Computed properties of Zr3ZnN2 (P63/mmc)

This crystal was derived from Ti3ZnN2 (P63/mmc; itself a constructed crystal) by replacing Ti by Zr.

Method
r2SCAN: meta-GGA DFT (VASP), gave the structure
PBEsol: plane-wave DFT (GPAW), relaxed for itself
PET-MAD-S 1.6: machine-learned potential, relaxed for itself

Computing times, on virtual CPUs of a shared Intel Xeon server
Method | k-points | One run
r2SCAN (VASP) | 12×12×2 | not given
r2SCAN (GPAW) | 12×12×2 | 21 min on 8 CPUs
PBEsol (GPAW) | 12×12×2 | 8.1 min on 8 CPUs
PET-MAD-S 1.6 | n/a | under 1 s on 1 CPU
One run is the wall time to compute the 12-atom cell from scratch, at fixed geometry with those k-points, plus any analysis of its bands, orbitals and charges, which differs between methods.

The density of states is a broadened average over interpolated bands, and can be 20% or more from the value at the Fermi level itself.

Structure
data_Zr3ZnN2
_symmetry_space_group_name_H-M 'P63/mmc'
_symmetry_Int_Tables_number 194
_cell_length_a 3.293
_cell_length_b 3.293
_cell_length_c 18.988
_cell_angle_alpha 90
_cell_angle_beta 90
_cell_angle_gamma 120
loop_
_atom_site_label
_atom_site_fract_x
_atom_site_fract_y
_atom_site_fract_z
N1 0.6667 0.3333 0.071
Zr1 0 0 0
Zr2 0.3333 0.6667 0.1332
Zn1 0 0 0.25

Stability
At 0 K, PET-MAD-S 1.6 finds no imaginary vibration in a supercell of 48 atoms.

Properties
Formation energy (eV/atom): r2SCAN gives −1.368, PBEsol gives −1.351, PET-MAD-S 1.6 gives −1.378
Volume per atom (Å³): r2SCAN gives 14.86, PBEsol gives 14.48, PET-MAD-S 1.6 gives 14.72
Bulk modulus (GPa): PET-MAD-S 1.6 gives 153
Density of states within 0.4 eV of E_F (states/eV per atom): r2SCAN gives 0.47, PBEsol gives 0.47

It has no band gap in r2SCAN, and the states at the Fermi level are mainly Zr d.